Relaxed surfaces of MgV2O6 (C2/m)

Miller indices refer to the conventional cell with roughly a = 9.8 Å, b = 3.5 Å, c = 6.9 Å, beta = 100.3°. A slab's termination, or an adsorbate's site, needn't be the most stable one. Unless it was free, the lattice is the bulk crystal's, which may come from another functional.

A (20-1) slab (6 Mg, 36 O and 12 V atoms), relaxed in r2SCAN:
54
Lattice="3.4617 0 0 0 15.7918 0 0 0 27.8778" pbc="T T F"
O 3.06 5.546 7.26
O 2.153 13.442 7.26
V 3.064 5.172 8.784
V 2.149 13.068 8.784
O 3.05 3.417 8.943
O 2.163 11.313 8.943
O 1.334 5.365 9.451
O 0.417 13.261 9.451
Mg 1.318 2.715 9.652
Mg 0.433 10.61 9.652
O 3.078 6.888 9.836
O 2.135 14.784 9.836
O 0.464 0.974 10.016
O 1.288 8.87 10.016
V 1.365 7.259 10.395
V 0.386 15.155 10.395
O 1.722 3.16 11.542
O 0.029 11.056 11.542
O 1.448 7.123 12.02
O 0.303 15.019 12.02
V 1.742 2.871 13.143
V 0.009 10.767 13.143
O 1.818 1.219 13.395
O 3.395 9.115 13.395
O 0.016 3.197 13.713
O 1.735 11.093 13.713
Mg 1.659 7.888 13.909
Mg 0.092 15.784 13.909
O 1.735 4.684 14.104
O 0.016 12.579 14.104
O 3.395 6.662 14.422
O 1.818 14.558 14.422
V 0.009 5.01 14.674
V 1.742 12.906 14.674
O 0.303 0.758 15.798
O 1.448 8.654 15.798
O 0.029 4.721 16.276
O 1.722 12.617 16.276
V 0.386 0.622 17.423
V 1.365 8.517 17.423
O 1.288 6.907 17.802
O 0.464 14.803 17.802
O 2.135 0.993 17.982
O 3.078 8.889 17.982
Mg 0.433 5.166 18.166
Mg 1.318 13.062 18.166
O 0.417 2.516 18.367
O 1.334 10.412 18.367
O 2.163 4.464 18.875
O 3.05 12.36 18.875
V 2.149 2.709 19.034
V 3.064 10.605 19.034
O 2.153 2.335 20.558
O 3.06 10.23 20.558

A (111) slab (4 Mg, 24 O and 8 V atoms), relaxed in r2SCAN:
36
Lattice="5.1644 0 0 0.1676 7.8024 0 0 0 25.4624" pbc="T T F"
O 4.015 5.434 7.157
O 2.396 0.103 7.731
O 2.5 3.088 7.715
V 3.835 6.934 8.099
Mg 1.181 1.607 8.42
V 3.647 4.061 8.362
O 4.968 0.089 8.52
O 5.013 3.167 8.497
O 3.503 5.862 9.491
O 2.896 3.74 10.184
O 1.447 1.434 10.5
O 1.269 6.22 10.968
V 2.716 5.487 11.128
Mg 0.021 0.031 11.412
V 2.529 2.405 11.375
O 3.927 1.573 11.5
O 3.751 6.469 12.033
O 2.451 4.173 12.405
O 1.721 2.119 13.057
O 0.588 7.625 13.429
O 0.245 4.719 13.963
V 1.642 3.887 14.087
Mg 4.151 6.261 14.051
V 1.456 0.804 14.335
O 2.903 0.071 14.495
O 2.725 4.857 14.963
O 1.276 2.551 15.278
O 0.669 0.429 15.971
O 4.368 6.203 16.943
O 4.323 3.125 16.966
Mg 2.991 4.685 17.043
V 0.525 2.23 17.1
V 0.504 7.16 17.363
O 1.672 3.204 17.748
O 1.776 6.189 17.732
O 0.157 0.858 18.305

A (001) slab (2 Mg, 12 O and 4 V atoms), relaxed in r2SCAN:
18
Lattice="3.4617 0 0 -1.7308 4.8657 0 0 0 26.8955" pbc="T T F"
O 1.731 2.999 7.162
V 0 2.8 7.828
O 0 1.289 8.428
O 0 3.837 9.137
Mg 0 0 9.983
O 1.731 1.027 10.822
O 1.731 3.599 11.562
V 1.731 2.076 12.131
O 0 1.748 12.703
O 1.731 2.064 14.193
V 0 1.736 14.765
O 0 0.213 15.334
O 0 2.785 16.074
Mg 1.731 3.812 16.913
O 0 4.84 17.758
O 1.731 2.523 18.467
V 1.731 1.012 19.068
O 0 0.813 19.734

A (10-1) slab (4 Mg, 24 O and 8 V atoms), relaxed in r2SCAN:
36
Lattice="3.4617 0 0 0 11.0958 0 0 0 25.7177" pbc="T T F"
O 1.731 0.588 7.224
O 0 7.689 7.364
V 0 0.889 7.836
O 0 2.565 8.019
O 0 5.11 8.138
Mg 1.731 3.935 8.367
V 0 6.774 8.646
O 0 0.248 9.326
O 1.731 6.783 9.347
O 1.731 3.746 10.327
O 0 8.043 10.279
V 1.731 8.12 10.923
O 1.731 9.772 11.265
Mg 0 11.06 11.341
O 1.731 1.303 11.419
V 1.731 2.937 11.744
O 1.731 7.324 12.342
O 0 3.056 12.384
O 1.731 4.235 13.334
O 0 11.062 13.376
V 0 4.354 13.974
O 0 5.987 14.299
Mg 1.731 7.326 14.377
O 0 8.615 14.452
V 0 10.267 14.794
O 0 3.545 15.391
O 1.731 10.344 15.439
O 0 0.508 16.37
O 1.731 7.042 16.392
V 1.731 0.516 17.071
Mg 0 3.356 17.351
O 1.731 2.18 17.579
O 1.731 4.725 17.698
V 1.731 6.401 17.882
O 1.731 10.697 18.354
O 0 6.703 18.494
